Relaxed structures from a DFT study of interstitial C near the interface of SiO2 on the polar faces of 4H-SiC

They can include metastable forms and reference structures, such as a clean host or a free molecule. Learned potentials proposed many of the starting structures, and made any amorphous part.

A periodic cell (C92H8O63Si120, charge +1, net moment 1 μB), relaxed in r2SCAN:
283
Lattice="11.0972 0 0 -0.4268 11.089 0 -0.8096 0.6209 25.9901" pbc="T T T"
C 4.062 4.641 0.523
C 4.941 1.652 0.648
C 9.283 6.018 0.589
C 3.195 7.641 0.634
C 7.97 1.049 0.745
C 6.18 6.867 0.689
C 8.301 9.039 0.675
C 10.856 0.136 0.754
C 1.897 2.395 0.765
C 10.035 3.045 0.836
C 7.053 3.905 0.774
C 0.998 5.312 0.779
C 0.2 8.303 0.805
C 5.316 9.827 0.779
C 2.321 10.577 0.751
Si 3.633 2.909 1.242
Si 2.77 5.869 1.179
Si 7.928 7.285 1.229
Si 6.604 2.189 1.348
Si 5.748 5.138 1.285
Si 4.901 8.094 1.33
Si 1.912 8.834 1.34
Si 7.047 10.325 1.262
Si 1.464 0.676 1.375
Si 0.623 3.584 1.41
Si 8.774 4.345 1.358
Si -0.219 6.591 1.42
Si 9.997 9.52 1.361
Si 4.042 11.056 1.351
Si 9.642 1.368 1.512
C 2.761 5.851 3.132
C 6.603 2.157 3.234
C 3.628 2.904 3.169
C 8.749 4.369 3.24
C 5.738 5.117 3.188
C 7.908 7.308 3.161
C 4.893 8.076 3.212
C 1.916 8.814 3.229
C 10.01 9.532 3.248
C 7.047 10.314 3.182
C 4.043 11.042 3.234
C 1.476 0.676 3.259
C 9.61 1.39 3.343
C 0.632 3.613 3.281
C -0.224 6.582 3.274
Si 5.317 3.395 3.84
Si 2.35 4.134 3.829
Si 7.452 5.604 3.83
Si 4.458 6.348 3.82
Si 1.5 7.081 3.841
Si 6.615 8.563 3.8
Si 6.179 0.432 3.853
Si 3.191 1.184 3.855
Si 0.217 1.9 3.928
Si 8.307 2.645 3.879
Si 10.45 4.854 3.887
Si 9.585 7.812 3.869
Si 3.619 9.313 3.859
Si 0.626 10.034 3.875
Si 8.733 10.755 3.897
C 6.176 0.418 5.748
C 5.319 3.384 5.741
C 2.35 4.13 5.739
C 7.449 5.603 5.73
C 4.459 6.346 5.725
C 1.495 7.077 5.74
C 6.603 8.562 5.714
C 3.189 1.175 5.759
C 0.206 1.9 5.8
C 8.303 2.639 5.764
C 10.447 4.855 5.766
C 9.587 7.813 5.758
C 3.615 9.307 5.755
C 0.626 10.034 5.771
C 8.729 10.757 5.778
Si 1.488 0.67 6.406
Si 9.583 1.399 6.386
Si 6.592 2.139 6.374
Si 3.619 2.894 6.388
Si 0.645 3.632 6.383
Si 8.732 4.367 6.368
Si 5.738 5.114 6.356
Si 2.768 5.848 6.381
Si -0.213 6.583 6.367
Si 7.872 7.329 6.356
Si 4.896 8.069 6.362
Si 1.914 8.801 6.386
Si 10.016 9.534 6.397
Si 7.022 10.275 6.388
Si 4.044 11.027 6.389
C 8.73 4.363 8.247
C 5.727 5.117 8.241
C -0.213 6.588 8.245
C 7.862 7.337 8.234
C 1.479 0.674 8.294
C 9.575 1.396 8.26
C 6.581 2.13 8.258
C 3.613 2.89 8.287
C 0.643 3.634 8.262
C 2.759 5.848 8.28
C 4.889 8.069 8.261
C 1.907 8.802 8.278
C 10.011 9.54 8.282
C 7.013 10.281 8.283
C 4.035 11.025 8.287
Si 6.992 3.86 8.84
Si 9.163 6.118 8.831
Si 7.874 0.918 8.919
Si 4.883 1.653 8.944
Si 1.91 2.404 8.931
Si 10.038 3.11 8.857
Si 4.034 4.612 8.921
Si 1.053 5.351 8.916
Si 6.166 6.834 8.891
Si 3.191 7.57 8.92
Si 0.2 8.304 8.906
Si 8.297 9.048 8.907
Si 5.31 9.786 8.925
Si 2.333 10.525 8.921
Si -0.663 11.269 8.914
C 10.045 3.098 10.719
C 6.977 3.851 10.69
C 9.155 6.124 10.679
C 7.872 0.924 10.829
C 1.899 2.413 10.835
C 4.031 4.613 10.827
C 1.044 5.346 10.824
C 6.16 6.834 10.787
C 3.187 7.572 10.825
C 0.188 8.299 10.796
C 8.289 9.049 10.802
C 5.303 9.788 10.829
C 2.32 10.527 10.808
C -0.675 11.278 10.804
C 4.873 1.653 10.872
Si 8.72 4.362 11.113
Si 1.463 0.68 11.424
Si 5.762 5.098 11.399
Si -0.267 6.567 11.411
Si 7.872 7.305 11.402
Si 1.888 8.804 11.433
Si 10.004 9.548 11.41
Si 9.577 1.43 11.468
Si 6.597 2.167 11.462
Si 3.59 2.905 11.511
Si 0.594 3.627 11.472
Si 2.754 5.848 11.464
Si 4.893 8.066 11.476
Si 7.011 10.284 11.455
Si 4.012 11.002 11.492
C 8.731 4.337 12.836
C 1.465 0.678 13.278
C 5.805 5.08 13.275
C -0.296 6.535 13.311
C 7.891 7.271 13.296
C 1.868 8.797 13.306
C 10.005 9.56 13.276
C 7.008 10.281 13.341
C 9.573 1.454 13.441
C 6.609 2.175 13.391
C 0.554 3.626 13.422
C 2.769 5.859 13.365
C 4.909 8.057 13.415
C 4.005 10.98 13.409
C 3.567 2.919 13.467
Si 7.623 5.439 13.815
Si 8.341 2.882 13.9
Si 10.182 4.796 13.871
Si 4.536 6.3 13.927
Si 1.409 7.075 13.914
Si 9.584 7.818 13.867
Si 0.605 10.047 13.905
Si 8.716 10.78 13.948
Si 6.15 0.429 13.983
Si 3.148 1.147 13.983
Si 0.213 1.874 14.015
Si 5.33 3.41 13.965
Si 6.651 8.529 13.985
Si 2.232 4.198 14.063
Si 3.544 9.216 14.054
C 8.702 4.411 15.162
H 1.251 7.146 15.361
O 9.528 7.953 15.495
O 0.656 10.211 15.549
O 6.008 0.435 15.594
O 2.938 1.024 15.614
O 5.473 3.61 15.593
O 4.752 6.159 15.552
O 6.981 8.568 15.614
O 8.723 10.526 15.576
O 0.415 1.658 15.673
O 1.972 4.483 15.677
O 3.316 8.937 15.668
H 8.68 4.451 16.247
Si 8.479 9.017 16.155
Si 1.513 0.541 16.251
Si 5.148 4.904 16.509
H 10.368 1.677 17.116
Si 2.374 5.129 17.124
O 2.428 6.744 17.109
Si 3.06 8.243 17.135
Si 6.169 0.751 17.16
O 7.388 1.804 17.299
O 3.858 4.56 17.419
O 6.268 5.283 17.595
O 8.761 8.969 17.718
O 4.822 1.438 17.77
O 4.518 8.186 17.817
O 9.943 1.412 17.943
O 6.06 10.407 17.865
O 1.184 11.494 17.854
O 2.05 9.096 18.069
Si 8.57 2.127 18.358
O 8.795 3.744 18.44
O 1.472 4.586 18.351
O 9 6.471 18.642
Si 5.579 9.065 18.649
Si 8.402 7.96 18.93
O 6.784 8.05 19.023
Si 1.447 10.307 18.964
Si 4.533 2.227 19.169
Si 5.896 5.022 19.186
O 2.998 2.689 19.382
O 5.52 3.467 19.363
Si 8.757 5.05 19.402
Si 1.83 3.749 19.713
H 4.857 5.91 19.702
O 0.064 9.977 19.724
O 8.078 1.471 19.755
O 7.27 5.209 20
O 4.881 9.566 20.007
O 0.502 2.961 20.213
O 2.503 10.66 20.158
O 4.951 1.172 20.311
O 9.051 8.519 20.285
O 9.787 4.821 20.623
Si 4.046 10.767 20.673
O 2.239 4.777 20.936
Si 10.043 9.659 20.852
Si 8.59 1.14 21.245
Si -0.569 3.54 21.302
O 9.162 10.955 21.252
O 9.451 2.431 21.723
O 0.637 6.618 22.015
O 7.288 0.901 22.192
O -0.373 9.046 22.192
O 4.448 10.676 22.24
Si 1.446 5.24 22.292
C 6.705 4.939 22.511
O 7.001 6.026 22.492
O 0.308 4.096 22.565
Si -0.043 7.699 23.005
Si 5.573 11.514 23.064
O 2.407 5.511 23.577
O 9.658 7.155 23.716
O 5.222 1.574 23.864
O 1.093 7.97 24.138
O 4.085 3.729 24.22
O 9.754 2.152 24.33
O 8.67 4.662 24.349
O 4.981 6.035 24.324
O 6.741 8.206 24.336
O 3.947 8.267 24.269
O 2.36 10.152 24.325
O 8.678 10.479 24.308
O 6.113 10.6 24.276
O -0.021 11.322 24.323
O 2.614 1.621 24.373
Si 3.608 5.188 24.622
Si 4.07 2.233 24.751
Si 5.305 7.545 24.818
Si 2.437 8.603 24.775
Si 7.325 9.7 24.814
Si 10.039 0.632 24.87
Si 9.334 6.085 24.909
Si 1.482 11.359 24.894
Si 8.776 3.202 25.102
O 7.457 2.158 25.35
O -0.198 5.739 25.374
H 0.997 3.039 25.66
H 6.254 4.509 25.668
H -0.632 8.889 25.699
H 4.472 10.454 25.676

A periodic cell (C92H8O63Si120, charge +1, net moment 1 μB), relaxed in r2SCAN:
283
Lattice="11.0972 0 0 -0.4268 11.089 0 -0.8096 0.6209 25.9901" pbc="T T T"
C 4.059 4.606 0.511
C 6.188 6.861 0.638
C 3.193 7.612 0.606
C 8.333 9.057 0.617
C 8.007 1.049 0.713
C 4.954 1.633 0.666
C 0.971 5.317 0.723
C 10.904 0.168 0.779
C 1.912 2.395 0.769
C 10.024 3.095 0.808
C 7.057 3.891 0.757
C 9.182 6.085 0.797
C 0.211 8.305 0.774
C 5.335 9.822 0.763
C 2.351 10.56 0.765
Si 2.761 5.844 1.167
Si 6.626 2.176 1.338
Si 3.644 2.889 1.264
Si 5.75 5.111 1.275
Si 7.878 7.346 1.316
Si 4.896 8.093 1.306
Si 1.926 8.819 1.339
Si 7.059 10.34 1.255
Si 1.508 0.68 1.406
Si 0.626 3.594 1.393
Si 8.747 4.336 1.403
Si -0.211 6.605 1.423
Si 10.04 9.538 1.356
Si 4.063 11.042 1.374
Si 9.662 1.399 1.505
C 2.762 5.845 3.114
C 6.621 2.156 3.221
C 3.64 2.899 3.174
C 5.745 5.12 3.171
C 7.887 7.344 3.195
C 4.898 8.073 3.188
C 1.924 8.806 3.22
C 10.021 9.537 3.233
C 7.061 10.318 3.166
C 4.059 11.036 3.242
C 1.498 0.678 3.271
C 9.623 1.404 3.33
C 0.638 3.62 3.263
C 8.747 4.373 3.262
C -0.216 6.585 3.27
Si 5.332 3.391 3.839
Si 2.358 4.13 3.829
Si 7.451 5.612 3.843
Si 4.461 6.345 3.812
Si 1.509 7.076 3.845
Si 6.605 8.582 3.824
Si 6.194 0.436 3.856
Si 3.211 1.181 3.873
Si 0.232 1.906 3.928
Si 8.316 2.645 3.894
Si 10.459 4.855 3.891
Si 9.595 7.821 3.874
Si 3.626 9.307 3.86
Si 0.642 10.033 3.879
Si 8.748 10.764 3.891
C 6.188 0.422 5.744
C 5.33 3.387 5.735
C 2.357 4.13 5.733
C 7.453 5.609 5.73
C 4.465 6.348 5.714
C 1.503 7.077 5.737
C 6.601 8.573 5.72
C 3.621 9.305 5.75
C 3.202 1.176 5.764
C 0.216 1.904 5.794
C 8.311 2.64 5.767
C 10.455 4.858 5.763
C 9.594 7.816 5.753
C 0.635 10.033 5.767
C 8.738 10.761 5.767
Si 1.495 0.673 6.408
Si 9.592 1.402 6.389
Si 6.6 2.143 6.38
Si 3.628 2.898 6.39
Si 0.652 3.636 6.386
Si 8.738 4.371 6.372
Si 5.742 5.119 6.358
Si 2.774 5.849 6.381
Si -0.207 6.586 6.37
Si 7.875 7.337 6.36
Si 4.897 8.07 6.369
Si 1.92 8.801 6.388
Si 10.022 9.538 6.397
Si 7.029 10.283 6.394
Si 4.053 11.028 6.392
C 8.737 4.365 8.245
C 5.735 5.117 8.238
C -0.206 6.589 8.242
C 7.87 7.339 8.232
C 1.487 0.674 8.291
C 9.585 1.396 8.256
C 6.589 2.131 8.258
C 3.623 2.891 8.284
C 0.651 3.634 8.258
C 2.768 5.848 8.276
C 4.896 8.068 8.26
C 1.916 8.801 8.275
C 10.019 9.541 8.277
C 7.023 10.284 8.282
C 4.045 11.024 8.284
Si 6.999 3.863 8.841
Si 9.169 6.12 8.831
Si 7.881 0.922 8.92
Si 4.891 1.656 8.944
Si 1.917 2.406 8.928
Si 10.045 3.112 8.854
Si 4.041 4.614 8.921
Si 1.059 5.353 8.914
Si 6.172 6.836 8.892
Si 3.197 7.571 8.919
Si 0.205 8.306 8.904
Si 8.304 9.051 8.907
Si 5.317 9.787 8.925
Si 2.34 10.527 8.918
Si -0.657 11.271 8.912
C 10.051 3.099 10.714
C 6.986 3.851 10.691
C 9.164 6.122 10.678
C 7.88 0.924 10.828
C 1.91 2.413 10.831
C 4.04 4.613 10.827
C 1.053 5.347 10.821
C 6.169 6.832 10.788
C 3.196 7.57 10.823
C 0.196 8.299 10.793
C 8.298 9.048 10.8
C 5.312 9.785 10.828
C 2.329 10.527 10.804
C -0.666 11.277 10.801
C 4.882 1.652 10.87
Si 8.733 4.358 11.113
Si 1.474 0.678 11.415
Si 5.773 5.095 11.4
Si -0.256 6.565 11.406
Si 7.884 7.302 11.398
Si 1.899 8.802 11.425
Si 10.014 9.545 11.405
Si 7.022 10.281 11.449
Si 9.587 1.428 11.46
Si 6.607 2.165 11.46
Si 3.602 2.904 11.506
Si 0.604 3.625 11.461
Si 2.765 5.846 11.462
Si 4.903 8.061 11.472
Si 4.022 10.999 11.485
C 8.735 4.339 12.837
C 1.473 0.678 13.271
C 5.812 5.081 13.283
C -0.288 6.535 13.308
C 7.898 7.272 13.295
C 1.875 8.796 13.299
C 10.012 9.559 13.275
C 7.017 10.279 13.338
C 9.579 1.451 13.438
C 6.616 2.175 13.395
C 0.56 3.626 13.412
C 2.778 5.858 13.368
C 4.915 8.052 13.415
C 4.014 10.979 13.406
C 3.579 2.921 13.468
Si 7.633 5.439 13.814
Si 8.352 2.879 13.895
Si 10.192 4.793 13.863
Si 4.547 6.296 13.937
Si 1.417 7.073 13.906
Si 9.593 7.816 13.863
Si 0.614 10.045 13.892
Si 8.725 10.776 13.945
Si 6.162 0.424 13.974
Si 3.158 1.147 13.97
Si 0.219 1.875 13.998
Si 5.343 3.411 13.973
Si 6.657 8.525 13.975
Si 3.552 9.213 14.042
Si 2.239 4.193 14.05
C 8.717 4.407 15.163
H 1.257 7.15 15.353
O 9.532 7.947 15.495
O 0.664 10.211 15.538
O 6.03 0.415 15.59
O 2.946 1.03 15.602
O 5.497 3.617 15.608
O 4.766 6.154 15.57
O 6.977 8.562 15.61
O 8.727 10.517 15.58
O 0.412 1.66 15.661
O 1.967 4.472 15.667
O 3.32 8.924 15.66
Si 8.475 9.004 16.146
Si 1.516 0.548 16.222
H 8.699 4.447 16.249
Si 5.153 4.9 16.535
H 10.355 1.721 17.112
Si 2.365 5.111 17.111
O 2.414 6.728 17.114
Si 3.05 8.225 17.115
Si 6.173 0.732 17.152
O 7.401 1.764 17.325
O 3.845 4.541 17.419
O 4.836 1.447 17.746
O 6.231 5.271 17.677
O 8.723 8.94 17.72
O 4.501 8.161 17.816
O 1.19 11.503 17.824
O 6.025 10.396 17.887
O 9.968 1.508 17.973
O 2.048 9.091 18.05
O 1.46 4.558 18.34
Si 8.555 2.13 18.391
O 8.659 3.751 18.529
O 8.897 6.448 18.708
Si 5.537 9.053 18.657
Si 8.352 7.958 18.944
Si 1.429 10.308 18.915
Si 4.499 2.202 19.143
O 6.743 8.06 19.075
O 2.93 2.564 19.287
Si 5.817 5.028 19.265
O 5.421 3.473 19.434
Si 8.63 5.049 19.495
O 0.012 9.995 19.618
Si 1.816 3.663 19.657
H 4.767 5.926 19.737
O 8.103 1.434 19.789
O 4.819 9.537 20.016
O 0.45 2.967 20.2
O 7.16 5.22 20.155
O 2.444 10.646 20.155
O 4.918 1.145 20.29
O 9.027 8.53 20.289
O 9.708 4.818 20.674
Si 3.988 10.752 20.655
Si 10.059 9.661 20.793
O 2.369 4.59 20.903
Si 8.612 1.112 21.277
Si -0.598 3.552 21.303
O 9.196 10.934 21.294
O 9.462 2.409 21.778
O 1.023 6.657 21.763
O -0.235 9.023 22.058
O 7.289 0.836 22.211
Si 1.574 5.186 22.184
O 4.388 10.676 22.232
O 0.319 4.184 22.505
Si 0.179 7.632 22.735
Si 5.561 11.431 23.051
O 9.928 6.824 23.193
O 2.418 5.407 23.556
O 7.683 8.561 23.702
C 6.842 7.686 23.788
O 5.308 1.45 23.986
O 1.12 7.902 24.036
O 8.757 4.519 24.103
O 4.097 3.615 24.186
O 3.909 8.127 24.195
O 6.084 10.357 24.183
O 4.965 5.863 24.304
O 2.4 10.084 24.334
O 8.689 10.861 24.261
O 0.048 11.278 24.342
O 2.675 1.541 24.363
O 10.009 2.294 24.405
Si 9.549 5.91 24.455
Si 3.58 5.052 24.618
Si 2.424 8.53 24.746
Si 4.111 2.151 24.787
Si 5.204 7.367 24.786
Si 7.502 9.967 24.798
Si 10.2 0.781 24.925
Si 1.545 11.3 24.918
Si 8.845 3.207 25.072
O 7.57 2.112 25.302
O -0.157 5.725 25.291
O 8.435 6.776 25.324
H 1.031 3.022 25.664
H 6.286 4.495 25.652
H -0.603 8.884 25.668
H 4.478 10.458 25.662

A periodic cell (C92H8O63Si120, charge +1, net moment 1 μB), relaxed in r2SCAN:
283
Lattice="11.0972 0 0 -0.4268 11.089 0 -0.8096 0.6209 25.9901" pbc="T T T"
C 4.044 4.632 0.506
C 3.164 7.646 0.596
C 7.961 1.064 0.733
C 4.93 1.644 0.666
C 0.951 5.339 0.719
C 6.14 6.887 0.704
C 8.273 9.058 0.717
C 10.852 0.146 0.766
C 1.879 2.405 0.755
C 10.003 3.081 0.786
C 7.022 3.908 0.769
C 0.175 8.315 0.783
C 5.3 9.84 0.783
C 2.315 10.588 0.753
C 9.132 6.092 0.995
Si 2.744 5.872 1.163
Si 3.618 2.904 1.252
Si 5.722 5.132 1.302
Si 4.856 8.117 1.343
Si 1.889 8.843 1.333
Si 7.017 10.357 1.296
Si 1.461 0.688 1.391
Si 6.59 2.194 1.357
Si 0.596 3.605 1.375
Si 8.723 4.338 1.391
Si -0.252 6.612 1.414
Si 7.836 7.345 1.375
Si 9.996 9.533 1.388
Si 4.027 11.062 1.378
Si 9.628 1.393 1.503
C 2.742 5.863 3.111
C 6.589 2.168 3.236
C 3.613 2.913 3.167
C 0.612 3.636 3.248
C 5.719 5.13 3.19
C 7.85 7.353 3.249
C 4.864 8.092 3.215
C 1.897 8.825 3.218
C 7.026 10.334 3.197
C 4.027 11.052 3.247
C 1.463 0.69 3.261
C 9.596 1.409 3.33
C 8.722 4.366 3.269
C -0.234 6.598 3.277
C 9.994 9.543 3.256
Si 5.303 3.402 3.849
Si 2.333 4.145 3.822
Si 4.438 6.359 3.825
Si 1.487 7.092 3.846
Si 6.161 0.45 3.872
Si 3.178 1.196 3.868
Si 0.205 1.919 3.922
Si 8.29 2.647 3.902
Si 10.434 4.866 3.889
Si 7.429 5.612 3.861
Si 9.571 7.826 3.893
Si 6.573 8.597 3.853
Si 3.594 9.325 3.872
Si 0.615 10.046 3.884
Si 8.721 10.773 3.906
C 5.307 3.396 5.743
C 2.336 4.141 5.728
C 7.434 5.612 5.745
C 4.446 6.358 5.724
C 1.486 7.088 5.739
C 6.579 8.584 5.742
C 6.163 0.433 5.756
C 3.178 1.188 5.762
C 0.195 1.915 5.791
C 8.29 2.645 5.774
C 10.436 4.866 5.764
C 9.576 7.824 5.768
C 3.598 9.318 5.759
C 0.615 10.045 5.771
C 8.718 10.77 5.779
Si 1.475 0.684 6.408
Si 9.574 1.411 6.394
Si 6.579 2.153 6.387
Si 3.606 2.908 6.391
Si 0.633 3.646 6.385
Si 8.722 4.376 6.378
Si 5.722 5.126 6.366
Si 2.755 5.859 6.384
Si -0.223 6.593 6.375
Si 7.857 7.343 6.369
Si 4.875 8.081 6.379
Si 1.899 8.812 6.394
Si 10.005 9.547 6.405
Si 7.009 10.295 6.405
Si 4.03 11.04 6.398
C 8.726 4.37 8.25
C 5.721 5.124 8.245
C -0.217 6.595 8.246
C 7.857 7.345 8.239
C 1.473 0.683 8.292
C 9.573 1.404 8.26
C 6.576 2.14 8.263
C 3.608 2.899 8.285
C 0.639 3.642 8.258
C 2.754 5.855 8.278
C 4.881 8.076 8.268
C 1.901 8.809 8.279
C 10.007 9.548 8.283
C 7.01 10.293 8.29
C 4.03 11.033 8.288
Si 6.988 3.871 8.845
Si 9.158 6.126 8.834
Si 7.87 0.931 8.924
Si 4.878 1.664 8.945
Si 1.905 2.414 8.93
Si 10.035 3.119 8.858
Si 4.029 4.622 8.923
Si 1.048 5.359 8.916
Si 6.16 6.843 8.896
Si 3.183 7.577 8.922
Si 0.193 8.313 8.908
Si 8.293 9.057 8.91
Si 5.304 9.795 8.928
Si 2.326 10.534 8.921
Si -0.669 11.278 8.916
C 10.047 3.103 10.716
C 6.981 3.857 10.694
C 9.159 6.127 10.68
C 7.875 0.931 10.83
C 1.904 2.418 10.832
C 4.035 4.619 10.827
C 1.048 5.352 10.823
C 6.163 6.838 10.79
C 3.189 7.576 10.825
C 0.19 8.304 10.796
C 8.294 9.052 10.8
C 5.307 9.791 10.828
C 2.323 10.532 10.805
C -0.672 11.283 10.804
C 4.877 1.659 10.87
Si 8.729 4.362 11.114
Si 1.469 0.683 11.416
Si 5.768 5.1 11.4
Si -0.261 6.569 11.407
Si 7.879 7.306 11.398
Si 1.894 8.806 11.427
Si 10.01 9.55 11.407
Si 7.02 10.285 11.446
Si 9.583 1.433 11.463
Si 6.603 2.171 11.46
Si 3.598 2.91 11.505
Si 0.6 3.63 11.464
Si 2.761 5.852 11.464
Si 4.899 8.067 11.471
Si 4.018 11.005 11.482
C 8.736 4.342 12.838
C 1.475 0.682 13.271
C 5.813 5.083 13.28
C -0.287 6.538 13.307
C 7.9 7.274 13.293
C 1.877 8.8 13.3
C 10.015 9.562 13.276
C 7.023 10.278 13.33
C 9.581 1.455 13.442
C 6.617 2.176 13.393
C 0.562 3.63 13.416
C 2.78 5.863 13.369
C 4.918 8.057 13.411
C 4.018 10.982 13.4
C 3.582 2.925 13.463
Si 7.634 5.442 13.812
Si 8.353 2.882 13.896
Si 10.193 4.797 13.865
Si 4.552 6.301 13.933
Si 1.418 7.077 13.907
Si 9.595 7.818 13.859
Si 0.617 10.048 13.892
Si 8.727 10.778 13.945
Si 6.17 0.421 13.96
Si 3.164 1.152 13.962
Si 0.223 1.879 14
Si 5.345 3.414 13.97
Si 2.246 4.196 14.048
Si 6.66 8.528 13.971
Si 3.556 9.217 14.038
C 8.716 4.411 15.162
H 1.256 7.152 15.354
O 9.538 7.946 15.491
O 0.676 10.215 15.538
O 6.071 0.376 15.574
O 2.965 1.036 15.594
O 5.509 3.62 15.604
O 4.788 6.163 15.565
O 6.984 8.559 15.606
O 8.73 10.515 15.58
O 0.43 1.664 15.662
O 1.996 4.467 15.667
O 3.336 8.929 15.656
Si 8.482 9.001 16.143
Si 1.539 0.551 16.215
H 8.697 4.451 16.248
Si 5.186 4.911 16.528
Si 6.241 0.68 17.132
H 10.413 1.701 17.107
Si 2.399 5.116 17.103
O 2.427 6.732 17.104
Si 3.083 8.22 17.107
O 7.466 1.714 17.305
O 3.883 4.565 17.422
O 4.904 1.391 17.717
O 6.278 5.271 17.661
O 8.741 8.929 17.714
O 4.541 8.131 17.791
O 1.236 11.507 17.813
O 6.093 10.347 17.869
O 10.029 1.472 17.966
O 2.099 9.094 18.054
O 1.508 4.545 18.333
Si 8.612 2.089 18.376
O 8.708 3.713 18.491
Si 5.579 9.015 18.64
O 8.943 6.429 18.68
Si 8.389 7.935 18.933
Si 1.476 10.317 18.905
Si 4.572 2.162 19.099
O 6.779 8.021 19.076
O 2.998 2.502 19.183
Si 5.882 5 19.25
O 5.484 3.441 19.383
Si 8.695 5.017 19.451
Si 1.909 3.6 19.599
O 0.04 10.015 19.575
H 4.838 5.89 19.749
O 8.167 1.39 19.778
O 4.841 9.513 19.981
O 0.547 2.907 20.145
O 7.234 5.17 20.131
O 2.483 10.646 20.157
O 4.978 1.125 20.267
O 9.074 8.517 20.271
O 9.81 4.787 20.594
Si 4.039 10.736 20.637
Si -0.979 9.643 20.762
O 2.532 4.463 20.857
Si -0.495 3.526 21.229
Si 8.684 1.097 21.271
O 9.256 10.901 21.325
O 1.387 6.66 21.604
O 9.558 2.399 21.718
O -0.097 8.962 21.956
Si 1.744 5.139 22.096
O 7.362 0.87 22.227
O 4.475 10.658 22.203
O 0.441 4.182 22.409
Si 0.458 7.585 22.552
O -0.774 6.571 22.882
Si 5.608 11.46 23.037
O 2.491 5.336 23.524
O 5.26 1.455 23.927
C 7.546 6.976 23.902
O 1.282 7.884 23.919
O 8.877 4.507 24.102
Si 9.78 5.851 24.19
O 3.989 8.333 24.248
O 6.124 10.443 24.204
O 9.813 2.115 24.329
O 4.261 3.683 24.26
O 4.965 6.029 24.3
O 6.758 8.12 24.282
O 2.362 10.163 24.317
O 8.718 10.483 24.331
O 0.011 11.298 24.322
O 2.644 1.635 24.37
O 8.639 7.125 24.517
Si 3.646 5.103 24.625
Si 2.457 8.616 24.739
Si 4.119 2.187 24.78
Si 10.098 0.626 24.903
Si 5.202 7.5 24.869
Si 7.384 9.787 24.899
Si 1.506 11.376 24.905
Si 8.81 3.163 25.06
O 7.479 2.138 25.315
O -0.135 5.861 25.27
H 1.004 3.027 25.649
H 6.24 4.503 25.664
H -0.652 8.906 25.676
H 4.455 10.48 25.681
